Relaxed crystal structures

NbV2O6 (P42/mnm), relaxed in r2SCAN:
{"group": "P4_2/mnm", "cell": {"a": 4.597, "c": 8.955}, "sites": [["Nb", "2a", 0, 0, 0], ["V", "4e", 0, 0, 0.3328], ["O", "4f", 0.3062, 0.3062, 0], ["O", "8j", 0.2972, 0.2972, 0.3329]]}

NbV2O6 (Pmn21), relaxed in r2SCAN:
{"group": "Pmn2_1", "cell": {"a": 8.981, "b": 4.604, "c": 4.606}, "sites": [["Nb", "2a", 0, 0.2209, 0], ["V", "4b", 0.1665, 0.7309, 0.4969], ["O", "2a", 0, 0.5598, 0.2929], ["O", "2a", 0, 0.9448, 0.6842], ["O", "4b", 0.1665, 0.4534, 0.7885], ["O", "4b", 0.1685, 0.0512, 0.1929]]}

Cr2NbO6 (P42/mnm), relaxed in r2SCAN:
{"group": "P4_2/mnm", "cell": {"a": 4.569, "c": 8.903}, "sites": [["Nb", "2a", 0, 0, 0], ["Cr", "4e", 0, 0, 0.3338], ["O", "4f", 0.3093, 0.3093, 0], ["O", "8j", 0.2999, 0.2999, 0.3326]]}

NbV2O6 (P21), relaxed in r2SCAN:
{"group": "P2_1", "cell": {"a": 4.639, "b": 4.641, "c": 8.825, "beta": 90.13}, "sites": [["Nb", "2a", 0.2484, 0.018, 0.0929], ["V", "2a", 0.2515, 0.0132, 0.7326], ["V", "2a", 0.2541, 0.008, 0.4273], ["O", "2a", 0.5549, 0.3139, 0.0865], ["O", "2a", 0.9457, 0.7042, 0.0858], ["O", "2a", 0.5496, 0.307, 0.749], ["O", "2a", 0.9534, 0.71, 0.7481], ["O", "2a", 0.545, 0.3038, 0.4173], ["O", "2a", 0.9526, 0.7103, 0.4162]]}

Nb3V7O20 (Cm), relaxed in r2SCAN:
{"group": "Cm", "cell": {"a": 6.502, "b": 6.545, "c": 14.766, "beta": 90.02}, "sites": [["Nb", "2a", 0.985, 0, 0], ["V", "2a", 0.4847, 0, 0.104], ["V", "2a", 0.0052, 0, 0.1986], ["V", "2a", 0.5044, 0, 0.2927], ["Nb", "2a", 0.0016, 0, 0.3958], ["V", "2a", 0.5012, 0, 0.502], ["Nb", "2a", 1, 0, 0.6098], ["V", "2a", 0.4986, 0, 0.7105], ["V", "2a", -0.0028, 0, 0.8045], ["V", "2a", 0.4937, 0, 0.8969], ["O", "2a", 0.3033, 0, 0.0056], ["O", "2a", 0.6903, 0, 0.0042], ["O", "4b", 0.4962, 0.2989, 0.1058], ["O", "2a", 0.2884, 0, 0.2049], ["O", "2a", 0.6973, 0, 0.2055], ["O", "4b", 0.4939, 0.2973, 0.3016], ["O", "2a", 0.3042, 0, 0.4004], ["O", "2a", 0.6897, 0, 0.4012], ["O", "4b", 0.4962, 0.2985, 0.502], ["O", "2a", 0.3027, 0, 0.6029], ["O", "2a", 0.6913, 0, 0.6027], ["O", "4b", 0.4964, 0.2962, 0.7038], ["O", "2a", 0.292, 0, 0.8035], ["O", "2a", 0.7, 0, 0.8036], ["O", "4b", 0.4977, 0.2967, 0.9041]]}

Nb3V7O20 (P1), relaxed in r2SCAN:
{"group": "P1", "cell": {"a": 4.619, "b": 4.618, "c": 14.777, "alpha": 90, "beta": 89.99, "gamma": 90.67}, "sites": [["Nb", "1a", 0.995, 0.975, 0], ["V", "1a", 0.4899, 0.4784, 0.1044], ["V", "1a", 0.0038, 1.0025, 0.1979], ["V", "1a", 0.5137, 0.4895, 0.293], ["Nb", "1a", 1.0177, 0.9778, 0.3946], ["V", "1a", 0.5265, 0.4683, 0.5022], ["Nb", "1a", 1.016, 0.9781, 0.6113], ["V", "1a", 0.5081, 0.4843, 0.7108], ["V", "1a", -0.0042, 0.9927, 0.8053], ["V", "1a", 0.5016, 0.486, 0.8973], ["O", "1a", 0.3072, 0.2982, 0.0065], ["O", "1a", 0.6939, 0.6851, 0.0046], ["O", "1a", 0.1992, 0.7898, 0.1058], ["O", "1a", 0.7983, 0.1928, 0.106], ["O", "1a", 0.2932, 0.28, 0.205], ["O", "1a", 0.7015, 0.6903, 0.2055], ["O", "1a", 0.2031, 0.7825, 0.3], ["O", "1a", 0.7971, 0.188, 0.303], ["O", "1a", 0.3068, 0.3001, 0.4014], ["O", "1a", 0.6944, 0.6851, 0.4024], ["O", "1a", 0.1959, 0.7966, 0.5023], ["O", "1a", 0.7951, 0.1963, 0.5023], ["O", "1a", 0.305, 0.2976, 0.602], ["O", "1a", 0.6945, 0.6868, 0.6022], ["O", "1a", 0.2078, 0.7853, 0.7055], ["O", "1a", 0.7997, 0.1929, 0.703], ["O", "1a", 0.2991, 0.2859, 0.8042], ["O", "1a", 0.707, 0.6938, 0.8044], ["O", "1a", 0.206, 0.7886, 0.9046], ["O", "1a", 0.7992, 0.196, 0.9048]]}

Li6Nb7O14 (P63/m), relaxed in SCAN:
{"group": "P6_3/m", "cell": {"a": 7.708, "c": 10.404}, "sites": [["Li", "12i", 0.275, 0.8603, 0.0003], ["Nb", "2d", "2/3", "1/3", 0.25], ["Nb", "6h", 0.8122, 0.7644, 0.25], ["Nb", "6h", 0.522, 0.9053, 0.25], ["O", "4f", "1/3", "2/3", 0.1251], ["O", "12i", 0.1956, 0.2442, 0.128], ["O", "12i", 0.4741, 0.0956, 0.1247]]}

Na2Nb3O6 (P63/mcm), relaxed in SCAN:
{"group": "P6_3/mcm", "cell": {"a": 5.104, "c": 11.553}, "sites": [["Na", "4d", "1/3", "2/3", 0], ["Nb", "6g", 0.3268, 0, 0.25], ["O", "12k", 0.661, 0, 0.1423]]}

Cr7Nb5O24 (Cmm2), relaxed in r2SCAN:
{"group": "Cmm2", "cell": {"a": 6.513, "b": 19.601, "c": 5.983}, "sites": [["Nb", "2a", 0, 0, 0.99], ["Cr", "2a", 0, 0, 0.5034], ["Nb", "4e", 0, 0.3368, 0.9961], ["Cr", "4e", 0, 0.3351, 0.5069], ["Cr", "2b", 0, 0.5, 0.262], ["Cr", "2b", 0, 0.5, 0.7485], ["Nb", "4e", 0, 0.1674, 0.2725], ["Cr", "4e", 0, 0.1681, 0.7557], ["O", "4d", 0.308, 0, 0.0068], ["O", "4d", 0.3054, 0, 0.5049], ["O", "8f", 0.3065, 0.3336, 0.0063], ["O", "8f", 0.2992, 0.3331, 0.5047], ["O", "4e", 0, 0.4002, 0.256], ["O", "4e", 0, 0.4012, 0.7561], ["O", "4e", 0, 0.0649, 0.2573], ["O", "4e", 0, 0.0668, 0.755], ["O", "4e", 0, 0.2693, 0.256], ["O", "4e", 0, 0.2682, 0.76]]}
